Relaxed point defects in Ru4SeS7 (R3)

Each is one defect in a periodic cell, named by the atoms that it adds and removes. Nearby atoms may have rearranged, and its site needn't be the most stable one. Unless it was free, the lattice is the bulk crystal's, which may come from another functional.

One interstitial Ru atom (Ru17S28Se4, charge +5, atomic moments summing to 1 μB), loosely relaxed in r2SCAN:
49
Lattice="0 0 9.7717 0 9.3007 3.2572 -8.0546 -4.6503 3.2572" pbc="T T T"
Ru -2.059 -1.178 3.243
Ru -0.001 2.342 3.228
Ru -1.933 5.788 3.266
Se -0.018 0.001 3.758
S -6.834 -2.885 4.545
S -3.164 0.512 4.492
S -2.887 4.001 4.494
S -4.947 -0.531 5.206
S -1.115 2.971 5.213
S -0.933 6.431 5.252
S -8.04 -0.057 6.009
S -4.033 6.97 6.003
Ru -4.031 -2.314 6.524
Ru -6.075 1.107 6.491
Ru -2.031 1.164 6.511
Ru -4.028 4.698 6.479
Ru -0.008 4.65 6.506
Ru -7.491 4.475 6.66
Se -4.064 2.364 6.995
S -3.224 -0.549 7.616
S -6.074 -2.22 7.773
S -2.038 4.843 7.773
S -7.045 2.653 7.866
S -0.979 2.098 8.322
S -6.116 -0.151 8.468
S -5.124 5.308 8.527
S -2.008 6.877 8.526
Ru -1.645 0.123 9.026
S -4.066 2.355 9.27
S -0.009 9.284 9.28
Ru -4.112 0.065 9.737
Ru -2.073 3.487 9.742
Ru -6.087 -3.513 9.767
Ru -6.023 3.465 9.758
Se -0.004 4.648 10.257
S -7.086 -1.794 10.998
S -6.948 1.698 11.004
S -3.142 5.179 11.033
S -2.294 0.143 11.2
S -5.199 0.666 11.77
S -2.021 2.247 11.763
S -4.915 4.124 11.758
S -0.725 7.422 11.882
Ru -6.004 -1.176 12.991
Ru -4.019 2.334 13.013
Ru -8.021 2.354 13.021
Se -4.025 6.966 13.511
S -5.99 2.4 14.233
S -5.887 4.493 14.904

One interstitial Ru atom (Ru17S28Se4, charge -1, atomic moments summing to 0.7 μB), loosely relaxed in r2SCAN:
49
Lattice="0 0 9.7717 0 9.3007 3.2572 -8.0546 -4.6503 3.2572" pbc="T T T"
Ru -5.982 -1.165 3.231
Ru -2.067 -1.181 3.263
Ru -4.016 2.349 3.26
Ru -1.936 5.766 3.261
S -6.868 -2.925 4.486
S -3.118 0.536 4.507
S -5.981 2.411 4.479
S -2.901 4.044 4.494
S -4.979 -0.553 5.216
S -5.88 4.565 5.188
S -1.069 2.947 5.255
S -0.932 6.443 5.265
S -8.026 -0.039 6.037
S -4.019 6.966 6.017
Ru -8.042 -2.303 6.489
Ru -6.067 1.135 6.494
Ru -1.981 1.178 6.456
Ru -7.632 4.626 6.517
Ru -3.974 4.697 6.493
Ru -0.007 4.674 6.489
Se -4.016 2.362 6.984
Se -0.004 9.295 6.983
S -3.339 -0.511 7.546
S -6.071 -2.26 7.74
S -7.021 2.843 7.781
S -1.997 4.772 7.786
S -6.142 -0.077 8.464
S -5.077 5.268 8.515
S -1.999 6.873 8.533
S -0.871 1.813 8.557
Ru -1.878 -0.101 9.061
S -4.045 2.345 9.299
S -0.001 9.29 9.288
Ru -4.059 6.94 9.738
Ru -4.26 0.086 9.77
Ru -5.987 3.471 9.758
Ru -2.036 3.484 9.784
Se -4.041 -2.32 10.224
S -7.072 -1.743 10.972
S -6.949 1.723 10.999
S -3.107 5.185 11.021
S -2.301 0.09 11.159
S -5.176 0.678 11.818
S -2.013 2.301 11.797
S -4.928 4.123 11.779
S -0.723 7.41 11.859
Ru -8.012 2.35 12.99
Ru -6.061 5.785 12.999
Se -8.039 -0.003 13.499

One interstitial Se atom (Ru16S28Se5, charge +2), loosely relaxed in r2SCAN:
49
Lattice="0 0 9.7717 0 9.3007 3.2572 -8.0546 -4.6503 3.2572" pbc="T T T"
S -2.05 0.144 1.411
S -4.066 -2.344 2.736
S -0.048 4.596 2.744
Ru -0.043 2.336 3.231
Ru -2.103 -1.187 3.268
Se -0.051 -0.021 3.75
S -6.962 -2.973 4.49
S -3.182 0.506 4.482
S -2.956 3.995 4.487
S -5.095 -0.58 5.121
S -1.151 2.958 5.215
S -0.964 6.441 5.229
Ru -6.157 1.14 6.471
Ru -1.971 1.182 6.491
Ru -4.07 4.689 6.472
Ru -0.051 4.664 6.475
Ru -7.973 4.654 6.553
Se -4.083 2.376 6.968
Se -3.757 -0.491 7.35
S -6.155 -2.296 7.743
S -7.189 2.82 7.766
S -2.064 4.777 7.756
S -6.18 -0.091 8.496
S -2.039 -0.135 8.539
S -0.784 1.967 8.469
S -5.2 5.185 8.451
S -2.076 6.817 8.496
S -4.071 2.322 9.267
S -0.021 9.274 9.268
Ru -6.117 -3.52 9.728
Ru -6.065 3.426 9.741
Ru -2.083 3.473 9.733
Ru -4.175 6.815 9.674
Ru -0.032 6.986 9.735
Ru -4.043 0.039 9.801
Se -4.058 -2.342 10.243
Se -0.046 4.638 10.231
S -7.138 -1.756 10.938
S -6.987 1.688 10.986
S -3.205 5.127 10.996
S -5.2 0.631 11.766
S -2.062 2.231 11.75
S -4.982 4.084 11.752
S -0.932 7.381 11.811
Ru -6.05 -1.185 12.961
Ru -4.074 2.31 13.014
Ru -2.028 5.741 13.002
S -6.079 2.427 14.264
S -6.056 4.537 15

One interstitial Se atom (Ru16S28Se5, charge +4), loosely relaxed in r2SCAN:
49
Lattice="0 0 9.7717 0 9.3007 3.2572 -8.0546 -4.6503 3.2572" pbc="T T T"
S -2.002 0.118 1.267
Ru -4.01 2.3 3.241
Ru -0.006 2.316 3.199
Ru -1.958 5.775 3.236
S -6.929 -2.956 4.472
S -3.098 0.521 4.474
S -2.891 4.005 4.484
S -4.885 -0.536 5.064
S -1.141 2.97 5.228
S -0.98 6.451 5.23
S -8.041 -0.051 6.004
S -4.031 6.939 5.99
Ru -6.048 1.136 6.456
Ru -1.932 1.139 6.474
Ru -8.032 4.652 6.506
Ru -4.031 4.682 6.492
Ru -0.078 4.67 6.53
Ru -2.057 8.09 6.48
Se -3.987 2.338 6.988
Se -0.018 9.244 6.976
S -6.208 -2.573 7.704
Se -5.105 -0.687 7.73
S -7.178 2.918 7.715
S -2.624 -0.628 7.763
S -2.078 4.752 7.802
S -0.873 1.816 8.482
S -5.128 5.249 8.47
S -1.977 6.822 8.458
S -6.346 0.74 8.897
S -3.96 2.332 9.282
Ru -5.992 3.441 9.739
Ru -3.981 6.92 9.722
Ru -3.951 0.042 9.772
Ru -2.034 3.467 9.751
S -7.17 -1.837 10.993
S -3.116 5.132 11.014
S -6.952 1.748 11.125
S -2.02 2.207 11.735
S -5.118 0.626 11.779
S -4.898 4.08 11.761
S -1.008 7.553 11.804
S -8.042 4.607 12.521
Ru -5.997 -1.193 12.956
Ru -8.041 2.351 13.036
Ru -6.079 5.74 12.99
Se -8.041 -0.013 13.514
Se -4.011 6.946 13.509
S -6.031 2.46 14.265
S -6.031 4.532 15.012

One interstitial Se atom (Ru16S28Se5, charge +6), loosely relaxed in r2SCAN:
49
Lattice="0 0 9.7717 0 9.3007 3.2572 -8.0546 -4.6503 3.2572" pbc="T T T"
Ru -4.009 2.295 3.248
Ru -0.001 2.297 3.195
Ru -1.964 5.772 3.23
S -6.925 -2.969 4.478
S -3.089 0.522 4.478
S -2.882 4.006 4.484
S -4.866 -0.544 5.081
S -1.125 2.989 5.236
S -6.023 4.527 5.243
S -1.018 6.444 5.227
S -8.046 -0.068 6.022
S -4.032 6.94 5.987
Ru -6.045 1.133 6.529
Ru -1.917 1.144 6.46
Ru -4.015 4.679 6.485
Ru -0.066 4.719 6.542
Ru -2.056 8.089 6.47
Se -3.961 2.345 6.951
Se -0.017 9.216 6.979
S -6.239 -2.582 7.726
S -2.65 -0.622 7.737
S -7.268 2.929 7.663
Se -5.157 -0.71 7.772
S -2.052 4.761 7.791
S -0.85 1.828 8.464
S -5.137 5.241 8.456
S -1.989 6.828 8.466
S -6.269 1.017 8.935
S -3.871 2.339 9.235
Ru -3.982 0.062 9.734
Ru -6.017 3.251 9.669
Ru -4.005 6.931 9.734
Ru -2.012 3.475 9.754
S -7.152 -1.822 10.985
S -2.007 0.127 11.031
S -3.126 5.131 11.007
S -6.981 1.694 11.191
S -2.032 2.198 11.728
S -4.889 4.046 11.749
S -5.105 0.616 11.802
S -1.045 7.561 11.796
S -8.037 4.596 12.522
Ru -8.041 -4.64 13.007
Ru -5.984 -1.2 12.97
Ru -6.071 5.716 12.978
Ru -8.051 2.357 13.054
Se -8.017 -0.011 13.538
Se -4.015 6.941 13.513
S -6.037 2.461 14.28

One interstitial Se atom (Ru16S28Se5, charge -2), loosely relaxed in r2SCAN:
49
Lattice="0 0 9.7717 0 9.3007 3.2572 -8.0546 -4.6503 3.2572" pbc="T T T"
Ru -0.037 0.015 0.034
S -0.067 4.647 2.807
Ru -0.005 2.385 3.252
S -7.015 -2.933 4.489
S -2.221 0.438 4.486
S -3.047 4.079 4.473
Se -4.107 1.1 4.882
S -0.963 6.345 5.221
S -5.23 -0.734 5.332
S -1.011 2.941 5.319
S -4.045 6.959 6.065
Ru -1.977 7.967 6.448
Ru -4.018 -2.306 6.503
Ru -0.014 4.647 6.51
Ru -4.064 4.681 6.528
Ru -6.208 1.153 6.594
Ru -1.807 1.106 6.658
Se -4.027 2.329 7.157
S -6.064 -2.228 7.775
S -2.911 -0.609 7.787
S -7.177 2.85 7.763
S -2.047 4.713 7.78
S -6.074 -0.059 8.547
S -5.095 5.267 8.527
S -2.041 6.837 8.486
S -0.924 1.815 8.621
S -4.018 2.33 9.412
Ru -6.09 -3.466 9.764
Ru -4.055 0.051 9.773
Ru -6.009 3.493 9.75
Ru -2.053 3.475 9.806
Ru -0.06 7.032 9.754
Se -4.051 -2.3 10.244
Se -7.962 4.647 10.161
Se -0.038 4.667 10.239
S -7.147 -1.775 11.033
S -2.046 0.068 11.034
S -7.014 1.722 10.99
S -3.125 5.235 10.998
S -5.191 0.656 11.75
S -4.989 4.24 11.691
S -2.079 2.28 11.812
S -1.125 7.599 11.801
S -7.977 4.634 12.601
Ru -4.278 2.485 12.891
Ru -6.065 -1.201 12.99
Ru -2.019 5.793 13.003
S -6.234 2.553 14.254
S -6.081 4.65 15.067

One interstitial Se atom (Ru16S28Se5, charge -4), loosely relaxed in r2SCAN:
49
Lattice="0 0 9.7717 0 9.3007 3.2572 -8.0546 -4.6503 3.2572" pbc="T T T"
S -2.001 0.152 1.336
S -0.002 4.646 2.784
Ru -2.07 -1.179 3.248
Ru -0.054 2.36 3.189
Se -0.048 -0.019 3.68
S -6.989 -2.941 4.442
S -2.965 4.063 4.442
S -3.093 0.533 4.515
S -5.03 -0.639 5.173
S -1.058 2.977 5.208
S -1.032 6.43 5.245
S -4.049 6.936 6.036
Ru -4.057 4.634 6.444
Ru -6.125 1.169 6.471
Ru -1.889 1.211 6.478
Ru -7.999 4.676 6.519
Ru -0.098 4.677 6.516
Se -4.026 2.296 6.931
S -6.161 -2.614 7.594
S -7.122 2.892 7.722
S -2.055 4.697 7.73
Se -4.376 -1.101 7.846
S -2.439 -0.215 8.123
S -5.162 5.088 8.367
S -0.819 1.872 8.485
S -2.074 6.881 8.496
S -6.18 0.338 8.711
S -4.017 2.392 9.343
Ru -4.1 6.672 9.5
Ru -6.055 3.449 9.731
Ru -2.042 3.479 9.745
Ru -0.032 7.021 9.744
Ru -3.981 0.228 9.986
Se -4.057 -2.254 10.175
Se -0.002 4.661 10.209
S -7.12 -1.765 10.94
S -3.104 5.151 10.945
S -7.084 1.756 11.018
S -2.024 2.281 11.781
S -5.01 4.037 11.781
S -0.931 7.542 11.828
S -5.121 0.642 11.867
S -8.046 4.631 12.535
Ru -6.02 -1.178 12.967
Ru -4.048 2.329 13.04
Ru -6.101 5.74 13.003
Ru -2.008 5.814 12.97
S -6.069 2.365 14.246
S -6.038 4.591 15.009

One interstitial Se atom (Ru16S28Se5, charge +3, atomic moments summing to 0.9 μB), loosely relaxed in r2SCAN:
49
Lattice="0 0 9.7717 0 9.3007 3.2572 -8.0546 -4.6503 3.2572" pbc="T T T"
S -2.057 0.148 1.417
S -4.065 -2.346 2.734
S -0.039 4.59 2.744
Ru -0.046 2.334 3.23
Ru -8.042 -4.642 3.278
Ru -2.102 -1.188 3.267
Se -0.052 -0.022 3.753
S -6.963 -2.956 4.498
S -3.181 0.506 4.474
S -2.958 3.992 4.491
S -5.08 -0.567 5.113
S -1.158 2.956 5.216
S -0.973 6.429 5.236
Ru -6.146 1.141 6.469
Ru -1.97 1.167 6.511
Ru -4.08 4.69 6.473
Ru -0.054 4.653 6.483
Se -4.08 2.382 6.972
Se -3.771 -0.467 7.331
S -6.151 -2.29 7.749
S -7.192 2.812 7.763
S -2.073 4.782 7.76
S -5.218 5.19 8.445
S -1.987 -0.156 8.548
S -6.178 -0.099 8.497
S -0.812 1.994 8.479
S -2.071 6.819 8.494
S -4.068 2.328 9.265
S -0.013 9.271 9.268
Ru -6.115 -3.516 9.731
Ru -6.068 3.43 9.734
Ru -2.085 3.481 9.738
Ru -4.161 6.824 9.68
Ru -0.024 6.98 9.739
Ru -4.006 0.044 9.796
Se -0.041 4.634 10.234
S -7.133 -1.762 10.941
S -6.983 1.688 10.984
S -3.213 5.127 10.997
S -4.98 4.088 11.75
S -5.196 0.632 11.758
S -2.064 2.237 11.758
S -0.944 7.339 11.797
Ru -6.051 -1.192 12.952
Ru -4.069 2.311 13.015
Ru -2.021 5.738 13.005
Se -4.049 6.96 13.503
S -6.076 2.429 14.264
S -6.067 4.533 14.989

One interstitial Se atom (Ru16S28Se5, charge +5, atomic moments summing to 0.9 μB), loosely relaxed in r2SCAN:
49
Lattice="0 0 9.7717 0 9.3007 3.2572 -8.0546 -4.6503 3.2572" pbc="T T T"
S -2.003 0.126 1.262
Ru -4.009 2.294 3.244
Ru -0.004 2.297 3.194
Ru -1.97 5.769 3.233
S -6.928 -2.968 4.474
S -3.089 0.52 4.48
S -2.883 4.003 4.485
S -4.875 -0.542 5.081
S -1.12 2.988 5.23
S -6.024 4.531 5.24
S -1.007 6.45 5.23
S -8.046 -0.061 6.02
S -4.034 6.938 5.987
Ru -6.049 1.143 6.493
Ru -1.919 1.143 6.463
Ru -4.019 4.677 6.489
Ru -0.056 4.733 6.541
Ru -2.062 8.092 6.47
Se -3.969 2.341 6.964
Se -0.023 9.219 6.976
S -6.223 -2.586 7.712
S -2.649 -0.624 7.747
S -7.243 2.925 7.666
Se -5.155 -0.701 7.763
S -2.054 4.755 7.792
S -0.854 1.828 8.467
S -5.135 5.239 8.456
S -1.992 6.824 8.462
S -6.272 0.966 8.932
S -3.891 2.333 9.256
Ru -6.018 3.288 9.691
Ru -4.005 6.924 9.734
Ru -3.964 0.054 9.755
Ru -2.017 3.474 9.751
S -7.153 -1.82 10.981
S -3.124 5.127 11.006
S -6.984 1.703 11.178
S -2.023 2.203 11.734
S -5.105 0.615 11.798
S -4.894 4.05 11.755
S -1.039 7.558 11.798
S -8.038 4.599 12.522
Ru -8.037 -4.64 13.007
Ru -5.987 -1.199 12.969
Ru -8.049 2.355 13.05
Ru -6.074 5.721 12.982
Se -8.027 -0.013 13.535
Se -4.015 6.943 13.51
S -6.036 2.461 14.272

One interstitial S atom (Ru16S29Se4, charge +2), loosely relaxed in r2SCAN:
49
Lattice="0 0 9.7717 0 9.3007 3.2572 -8.0546 -4.6503 3.2572" pbc="T T T"
Ru -0.023 0.066 0.072
S -1.989 0.111 1.281
S -1.911 2.212 1.96
Ru -5.956 -1.235 3.247
Ru -3.855 2.274 3.217
Ru -1.957 5.775 3.253
S -5.686 1.703 4.167
S -6.891 -2.959 4.542
S -3.005 0.469 4.513
S -2.831 3.99 4.514
S -6.844 2.895 5.211
S -4.865 -0.638 5.265
S -1.07 2.947 5.268
S -5.944 4.789 5.328
S -0.883 6.409 5.277
S -8.034 -0.042 6.031
S -3.965 6.952 6.037
Ru -7.993 -2.301 6.516
Ru -6.058 1.131 6.536
Ru -1.94 1.125 6.498
Ru -3.971 4.68 6.522
Ru -1.999 8.099 6.525
Se -3.986 2.324 7.014
S -2.935 -0.62 7.731
S -6.009 -2.224 7.775
S -1.974 4.735 7.784
S -7.157 2.837 7.912
S -6.006 -0.14 8.522
S -0.877 1.79 8.522
S -5.086 5.251 8.538
S -1.979 6.836 8.494
S -3.987 2.292 9.287
Ru -4.002 0.021 9.746
Ru -8.019 -0.019 9.781
Ru -5.964 3.431 9.801
Ru -2.012 3.442 9.758
Ru -3.995 6.943 9.772
Ru -0.02 7.003 9.762
Se -8.002 4.641 10.289
S -7.13 -1.822 11.027
S -6.888 1.667 11.029
S -3.104 5.13 11.036
S -5.035 0.531 11.694
S -4.859 4.102 11.793
S -1.278 7.638 11.779
S -8.025 4.638 12.546
Ru -6.034 5.787 13.016
Se -8.043 -0.043 13.507
Se -3.991 6.964 13.524

One interstitial S atom (Ru16S29Se4, charge +4), loosely relaxed in r2SCAN:
49
Lattice="0 0 9.7717 0 9.3007 3.2572 -8.0546 -4.6503 3.2572" pbc="T T T"
Ru -4.012 2.305 3.241
Ru -1.954 5.777 3.237
S -6.925 -2.958 4.477
S -3.097 0.526 4.47
S -2.893 4.008 4.486
S -4.883 -0.536 5.07
S -1.146 2.961 5.233
S -0.961 6.451 5.231
S -8.04 -0.05 6.002
S -4.03 6.943 5.985
Ru -8.046 -2.319 6.469
Ru -4.003 -2.312 6.493
Ru -6.021 1.077 6.469
Ru -1.938 1.139 6.479
Ru -8.038 4.64 6.505
Ru -0.078 4.648 6.523
Ru -4.029 4.687 6.496
Ru -2.06 8.096 6.482
Se -3.99 2.335 6.993
Se -0.013 9.26 6.981
S -6.188 -2.482 7.726
S -5.113 -0.678 7.718
S -7.167 2.9 7.739
S -2.65 -0.628 7.756
S -2.078 4.756 7.804
S -0.878 1.808 8.491
S -5.13 5.265 8.483
S -1.978 6.835 8.463
S -6.319 0.626 8.876
S -3.979 2.331 9.275
Ru -3.974 0.017 9.724
Ru -5.99 3.467 9.746
Ru -2.04 3.464 9.753
S -7.175 -1.839 11.003
S -2.015 0.112 11.029
S -3.121 5.149 11.019
S -6.939 1.751 11.104
S -2.022 2.205 11.736
S -5.127 0.628 11.771
S -4.898 4.097 11.757
S -1.015 7.557 11.796
S -8.042 4.616 12.52
Ru -5.999 -1.194 12.959
Ru -8.04 2.352 13.033
Ru -6.075 5.759 12.987
Se -8.044 -0.011 13.511
Se -4.011 6.945 13.501
S -6.03 2.454 14.273
S -6.034 4.526 15.015

One interstitial S atom (Ru16S29Se4, charge -2), loosely relaxed in r2SCAN:
49
Lattice="0 0 9.7717 0 9.3007 3.2572 -8.0546 -4.6503 3.2572" pbc="T T T"
Ru -0.032 0.017 0.036
S -4.044 -2.334 2.817
S -0.065 4.646 2.81
Ru -0.006 2.381 3.254
S -7.002 -2.928 4.499
S -2.285 0.452 4.511
S -3.043 4.072 4.482
S -4.06 1.078 4.801
S -0.961 6.349 5.23
S -5.176 -0.629 5.301
S -1.015 2.941 5.317
Ru -4.019 -2.28 6.494
Ru -0.014 4.645 6.516
Ru -4.057 4.682 6.52
Ru -1.976 7.986 6.462
Ru -6.199 1.154 6.576
Ru -1.814 1.108 6.661
Se -4.027 2.308 7.097
S -6.059 -2.222 7.766
S -2.912 -0.606 7.787
S -7.171 2.852 7.763
S -2.051 4.711 7.779
S -6.077 -0.059 8.54
S -5.094 5.274 8.526
S -2.031 6.844 8.493
S -0.925 1.814 8.623
S -4.026 2.326 9.361
Ru -6.087 -3.474 9.766
Ru -4.058 0.052 9.772
Ru -6.007 3.49 9.753
Ru -2.065 3.472 9.798
Ru -0.055 7.025 9.765
Se -4.051 -2.3 10.248
Se -7.969 4.647 10.182
Se -0.044 4.661 10.244
S -7.144 -1.781 11.038
S -2.046 0.078 11.037
S -7.01 1.721 10.995
S -3.133 5.237 10.997
S -5.202 0.651 11.745
S -4.986 4.222 11.703
S -2.08 2.268 11.807
S -1.123 7.597 11.808
S -7.98 4.628 12.607
Ru -4.286 2.444 12.923
Ru -6.059 -1.19 13.002
Ru -2.021 5.791 13.009
S -6.222 2.523 14.278
S -6.078 4.64 15.066

One interstitial S atom (Ru16S29Se4, charge +3, atomic moments summing to 0.9 μB), loosely relaxed in r2SCAN:
49
Lattice="0 0 9.7717 0 9.3007 3.2572 -8.0546 -4.6503 3.2572" pbc="T T T"
Ru -4.009 2.308 3.242
Ru -0.007 2.339 3.213
Ru -1.957 5.778 3.237
S -6.926 -2.953 4.476
S -3.096 0.523 4.475
S -2.891 4.007 4.486
S -4.879 -0.547 5.079
S -1.135 2.961 5.237
S -6.03 4.528 5.244
S -0.961 6.45 5.239
S -8.043 -0.044 6.004
S -4.029 6.947 5.987
Ru -6.034 1.097 6.466
Ru -1.94 1.134 6.484
Ru -8.03 4.644 6.51
Ru -4.029 4.686 6.489
Ru -0.092 4.653 6.537
Ru -2.056 8.101 6.476
Se -3.992 2.333 6.991
Se -0.015 9.273 6.982
S -6.157 -2.498 7.703
S -5.149 -0.656 7.737
S -7.163 2.901 7.749
S -2.656 -0.657 7.753
S -2.073 4.752 7.798
S -0.877 1.801 8.495
S -5.128 5.264 8.477
S -1.983 6.841 8.466
S -6.306 0.58 8.867
S -3.988 2.336 9.278
Ru -3.973 0.024 9.735
Ru -3.973 6.939 9.723
Ru -5.997 3.483 9.75
Ru -2.041 3.465 9.751
S -7.178 -1.835 11
S -2.013 0.112 11.029
S -3.113 5.144 11.016
S -6.958 1.762 11.091
S -2.022 2.212 11.735
S -5.129 0.634 11.764
S -4.903 4.099 11.76
S -1.015 7.565 11.797
S -8.04 4.618 12.525
Ru -5.997 -1.187 12.959
Ru -8.028 2.352 13.027
Ru -6.077 5.761 13.003
Se -8.043 -0.008 13.507
Se -4.013 6.948 13.502
S -6.028 2.448 14.271

Ru in place of one Se atom (Ru17S28Se3, charge +2), loosely relaxed in r2SCAN:
48
Lattice="0 0 9.7717 0 9.3007 3.2572 -8.0546 -4.6503 3.2572" pbc="T T T"
S -0.003 4.649 2.74
Ru -6.008 -1.173 3.247
Ru -1.982 5.791 3.238
Ru -0.001 2.213 3.302
S -6.933 -2.989 4.515
S -3.136 0.536 4.51
S -2.893 4.022 4.498
S -4.923 -0.528 5.247
S -0.89 6.428 5.231
S -1.134 2.982 5.273
S -4.047 6.96 6.04
Ru -4.03 -2.324 6.506
Ru -6.076 1.147 6.496
Ru -2 1.161 6.51
Ru -4.024 4.686 6.511
Ru 0 4.655 6.504
Ru -1.962 8.142 6.493
Se -4.047 2.341 7.027
S -7.184 2.847 7.733
S -6.022 -2.205 7.788
S -2.899 -0.627 7.761
S -2.023 4.779 7.775
S -6.049 -0.111 8.485
S -0.902 1.808 8.512
S -5.139 5.297 8.503
S -2.027 6.844 8.498
S -8.051 -4.585 9.324
S -4.009 2.307 9.299
Ru -0.002 7.01 9.699
Ru -6.061 -3.48 9.773
Ru -4.023 0.033 9.767
Ru 0 0.003 9.755
Ru -6.085 3.501 9.751
Ru -2.046 3.477 9.767
Se -0.002 4.661 10.246
Se -4.012 -2.312 10.287
Ru -8.052 4.587 10.396
S -7.158 -1.802 11.027
S -1.998 0.134 11.013
S -6.941 1.664 11.002
S -3.142 5.165 11.018
S -1.122 7.621 11.743
S -5.134 0.638 11.771
S -2.019 2.193 11.756
S -4.915 4.126 11.777
Ru -4.024 2.322 13.019
S -6.048 2.458 14.274
S -6.041 4.54 15.008

Ru in place of one Se atom (Ru17S28Se3, charge +4), loosely relaxed in r2SCAN:
48
Lattice="0 0 9.7717 0 9.3007 3.2572 -8.0546 -4.6503 3.2572" pbc="T T T"
S -1.988 0.144 1.256
S -0.005 4.656 2.742
Ru -6.005 -1.173 3.236
Ru -1.99 5.788 3.234
S -6.93 -2.994 4.513
S -3.167 0.538 4.491
S -2.895 4.019 4.5
S -4.924 -0.53 5.246
S -0.892 6.44 5.235
S -1.121 3.001 5.264
S -4.057 6.948 6.025
S 0 0.023 6.166
Ru -4.033 -2.32 6.503
Ru -6.075 1.144 6.494
Ru -1.938 1.134 6.452
Ru -4.025 4.682 6.505
Ru -1.949 8.169 6.529
Ru -8.041 -2.41 6.563
Se -4.047 2.331 7.025
S -7.189 2.851 7.746
S -6.007 -2.18 7.766
S -2.893 -0.638 7.754
S -2.024 4.781 7.769
S -6.041 -0.104 8.491
S -0.903 1.819 8.516
S -5.148 5.297 8.506
S -2.048 6.837 8.501
S -4.002 2.301 9.287
Ru -6.113 -3.524 9.717
Ru -0.008 7.051 9.679
Ru -8.053 0.009 9.76
Ru -4.027 0.036 9.769
Ru -6.099 3.515 9.786
Ru -2.052 3.475 9.757
Se -0.003 4.66 10.247
Se -4.014 -2.316 10.287
Ru -8.053 4.614 10.457
S -7.164 -1.802 11.015
S -6.933 1.65 10.995
S -3.145 5.165 11.017
S -5.131 0.636 11.766
S -2.011 2.196 11.754
S -4.9 4.111 11.773
S -1.135 7.611 11.754
Ru -8.054 -4.649 13.007
Ru -4.026 2.319 13.018
S -6.04 2.454 14.272
S -6.029 4.527 15.009

Ru in place of one Se atom (Ru17S28Se3, charge -2), loosely relaxed in r2SCAN:
48
Lattice="0 0 9.7717 0 9.3007 3.2572 -8.0546 -4.6503 3.2572" pbc="T T T"
Ru -0.004 0.003 0.008
S -2.013 0.111 1.276
S -2.012 2.222 1.999
Ru -6.021 -1.192 3.243
Ru -1.979 5.803 3.246
Ru -0.019 -0.009 3.709
S -6.958 -2.954 4.525
S -3.106 0.525 4.498
S -2.91 4.032 4.502
S -4.951 -0.538 5.257
S -1.09 2.96 5.267
S -0.915 6.438 5.271
S -8.051 0.015 6.034
S -4.057 6.948 6.039
Ru -8.044 -2.258 6.541
Ru -1.99 1.146 6.492
Ru -6.079 1.163 6.504
Ru -0.002 4.649 6.513
Ru -4.033 4.686 6.513
Ru -2.07 8.104 6.528
Se -4.014 2.329 6.992
S -6.061 -2.232 7.769
S -2.912 -0.619 7.758
S -7.152 2.858 7.775
S -2.025 4.757 7.778
S -6.038 -0.093 8.502
S -0.909 1.782 8.505
S -5.122 5.266 8.533
S -2.021 6.885 8.516
S -0.002 9.292 9.154
S -3.995 2.298 9.299
Ru -6.074 -3.495 9.752
Ru -4.011 0.031 9.767
Ru -5.978 3.451 9.784
Ru -2.034 3.465 9.762
Ru -4.026 6.972 9.77
Se -4.041 -2.333 10.255
S -7.152 -1.809 11.018
S -6.949 1.718 11.014
S -3.114 5.169 11.024
S -5.126 0.619 11.775
S -4.941 4.109 11.775
S -1.093 7.614 11.764
Ru -4.028 2.323 13.027
Ru -8.048 2.364 13.018
Se -8.053 0.018 13.522
S -6.061 2.44 14.28
S -6.047 4.558 15.013

Ru in place of one Se atom (Ru17S28Se3, charge -4), loosely relaxed in r2SCAN:
48
Lattice="0 0 9.7717 0 9.3007 3.2572 -8.0546 -4.6503 3.2572" pbc="T T T"
Ru -0.004 0.001 0.014
S -2.016 0.078 1.275
S -2.018 2.256 2.017
Ru -1.974 5.805 3.248
Ru -6.02 -1.196 3.252
Ru -2.086 -1.202 3.276
S -6.995 -2.94 4.528
S -3.073 0.533 4.489
S -2.949 4.049 4.491
S -4.977 -0.554 5.266
S -1.057 2.943 5.284
S -0.946 6.42 5.276
S -8.053 0.023 6.056
S -4.059 6.95 6.051
Ru -8.053 -2.252 6.531
Ru -4.024 -2.322 6.515
Ru -1.982 1.143 6.496
Ru -6.081 1.161 6.506
Ru -4.036 4.686 6.506
Ru -0.002 4.655 6.514
Se -4.015 2.325 6.973
S -2.938 -0.604 7.749
S -6.063 -2.251 7.757
S -7.123 2.874 7.778
S -2.028 4.73 7.766
S -6.041 -0.073 8.513
S -0.941 1.762 8.517
S -5.079 5.254 8.548
S -2.019 6.913 8.524
S -0.002 9.295 9.127
S -3.991 2.296 9.322
Ru -6.078 -3.501 9.744
Ru -4.016 0.031 9.762
Ru -5.964 3.442 9.788
Ru -2.039 3.464 9.767
Ru -0.001 7.018 9.752
Se -4.04 -2.332 10.232
Ru -8.051 4.642 10.197
Se 0 4.668 10.249
S -7.12 -1.788 11.008
S -6.983 1.729 11.002
S -3.077 5.188 11.011
S -5.094 0.601 11.794
S -4.972 4.093 11.79
S -1.06 7.604 11.775
Ru -4.028 2.327 13.028
S -6.055 2.41 14.272
S -6.053 4.585 15.02
